Relaxed structures from a DFT study of NH adsorbed on Si-terminated Mo5Si3(110)

They can include metastable forms and reference structures, such as a clean host or a free molecule. Learned potentials proposed many of the starting structures, and made any amorphous part.

A slab (HMo30NSi24), relaxed in rev-vdW-DF2 with the first 21 atoms held:
56
Lattice="10.0396 0 0 -0.743 10.012 0 0 0 22.5" pbc="T T F"
Si 9.141 0.834 6
Si 7.344 2.503 6
Si 5.547 4.172 6
Si 3.75 5.84 6
Si 1.953 7.509 6
Si 0.156 9.178 6
Mo 6.842 0.161 7.01
Mo 1.4 1.508 7.01
Mo 3.248 3.498 7.01
Mo 7.846 4.845 7.01
Mo -0.346 6.835 7.01
Mo 4.251 8.183 7.01
Si 4.121 0.834 7.129
Si 0.527 4.172 7.129
Si 6.973 7.509 7.129
Mo 8.93 2.409 8.058
Mo 5.758 2.597 8.058
Mo 5.335 5.746 8.058
Mo 2.164 5.935 8.058
Mo 1.741 9.083 8.058
Mo 8.61 9.272 8.058
Mo 4.994 0.024 9.428
Si 0.777 0.834 9.377
Si 7.458 0.84 9.378
Mo 3.233 1.659 9.432
Mo 1.401 3.36 9.437
Si 3.874 4.169 9.377
Si 7.232 4.173 9.391
Mo -0.365 4.999 9.444
Si 0.279 7.497 9.391
Si 3.619 7.518 9.378
Mo 6.073 8.344 9.407
Mo 7.836 6.707 9.504
Mo 8.944 2.409 10.717
Mo 5.755 2.599 10.722
Mo 5.344 5.782 10.711
Mo 2.164 5.92 10.717
Mo 1.74 9.086 10.722
Mo 8.574 9.26 10.711
Mo 6.834 0.159 11.739
Mo 1.406 1.536 11.732
Mo 3.22 3.49 11.732
Mo 4.252 8.192 11.739
Si 4.119 0.837 11.832
Si 0.503 4.193 11.828
Mo 7.806 4.816 11.807
Mo -0.32 6.876 11.807
Si 6.879 7.596 11.915
Si 9.143 0.831 12.741
Si 5.506 4.167 12.736
Si 3.753 5.839 12.741
Si 0.158 9.219 12.736
Si 7.344 2.493 12.771
Si 1.963 7.51 12.771
N 7.957 6.595 12.972
H 7.91 6.636 13.994

A slab (HMo30NSi24), relaxed in rev-vdW-DF2 with the first 21 atoms held:
56
Lattice="10.0396 0 0 -0.743 10.012 0 0 0 22.5" pbc="T T F"
Si 9.141 0.834 6
Si 7.344 2.503 6
Si 5.547 4.172 6
Si 3.75 5.84 6
Si 1.953 7.509 6
Si 0.156 9.178 6
Mo 6.842 0.161 7.01
Mo 1.4 1.508 7.01
Mo 3.248 3.498 7.01
Mo 7.846 4.845 7.01
Mo -0.346 6.835 7.01
Mo 4.251 8.183 7.01
Si 4.121 0.834 7.129
Si 0.527 4.172 7.129
Si 6.973 7.509 7.129
Mo 8.93 2.409 8.058
Mo 5.758 2.597 8.058
Mo 5.335 5.746 8.058
Mo 2.164 5.935 8.058
Mo 1.741 9.083 8.058
Mo 8.61 9.272 8.058
Mo 4.999 0.019 9.423
Si 0.768 0.827 9.381
Si 7.473 0.841 9.381
Mo 3.242 1.651 9.422
Mo 1.418 3.344 9.392
Si 3.881 4.178 9.381
Si 7.231 4.181 9.396
Si 0.27 7.497 9.396
Si 3.619 7.504 9.381
Mo 6.08 8.338 9.389
Mo -0.358 4.994 9.469
Mo 7.856 6.688 9.477
Mo 5.767 2.608 10.712
Mo 1.731 9.074 10.713
Mo 8.942 2.432 10.763
Mo 5.363 5.761 10.766
Mo 2.141 5.921 10.763
Mo 8.596 9.243 10.765
Mo 6.824 0.201 11.728
Mo 1.418 1.473 11.728
Mo 3.284 3.483 11.727
Si 0.685 4.025 11.746
Si 6.801 7.668 11.747
Mo 4.209 8.197 11.727
Si 4.121 0.835 11.834
Mo 7.838 4.835 11.9
Mo -0.338 6.844 11.9
Si 9.141 0.834 12.782
Si 7.339 2.482 12.788
Si 5.523 4.165 12.787
Si 3.75 5.84 12.782
Si 1.973 7.515 12.789
Si 0.16 9.202 12.787
N 8.737 5.87 13.306
H 8.697 5.907 14.33

A slab (HMo30NSi24), relaxed in rev-vdW-DF2 with the first 21 atoms held:
56
Lattice="10.0396 0 0 -0.743 10.012 0 0 0 22.5" pbc="T T F"
Si 9.141 0.834 6
Si 7.344 2.503 6
Si 5.547 4.172 6
Si 3.75 5.84 6
Si 1.953 7.509 6
Si 0.156 9.178 6
Mo 6.842 0.161 7.01
Mo 1.4 1.508 7.01
Mo 3.248 3.498 7.01
Mo 7.846 4.845 7.01
Mo -0.346 6.835 7.01
Mo 4.251 8.183 7.01
Si 4.121 0.834 7.129
Si 0.527 4.172 7.129
Si 6.973 7.509 7.129
Mo 8.93 2.409 8.058
Mo 5.758 2.597 8.058
Mo 5.335 5.746 8.058
Mo 2.164 5.935 8.058
Mo 1.741 9.083 8.058
Mo 8.61 9.272 8.058
Mo 5.006 0.018 9.421
Si 0.771 0.829 9.386
Si 7.469 0.836 9.386
Mo 3.237 1.648 9.426
Mo 1.402 3.349 9.431
Si 3.872 4.179 9.398
Si 7.215 4.168 9.386
Mo -0.358 4.984 9.431
Mo 7.85 6.687 9.426
Si 0.287 7.508 9.398
Si 3.625 7.508 9.378
Mo 6.093 8.331 9.421
Mo 8.941 2.421 10.737
Mo 5.735 2.589 10.747
Mo 2.149 5.918 10.74
Mo 8.602 9.248 10.747
Mo 5.373 5.765 10.762
Mo 1.757 9.122 10.762
Mo 6.821 0.138 11.746
Mo 1.409 1.528 11.746
Mo 3.206 3.418 11.749
Mo 7.865 4.856 11.745
Mo -0.423 6.787 11.749
Mo 4.329 8.267 11.712
Si 4.121 0.829 11.836
Si 0.523 4.167 11.838
Si 6.967 7.509 11.837
Si 3.733 5.742 12.681
Si 1.855 7.484 12.68
Si 9.139 0.836 12.762
Si 7.346 2.501 12.762
Si 5.534 4.163 12.787
Si 0.148 9.164 12.787
N 3.34 7.202 13.65
H 3.597 7.48 14.6
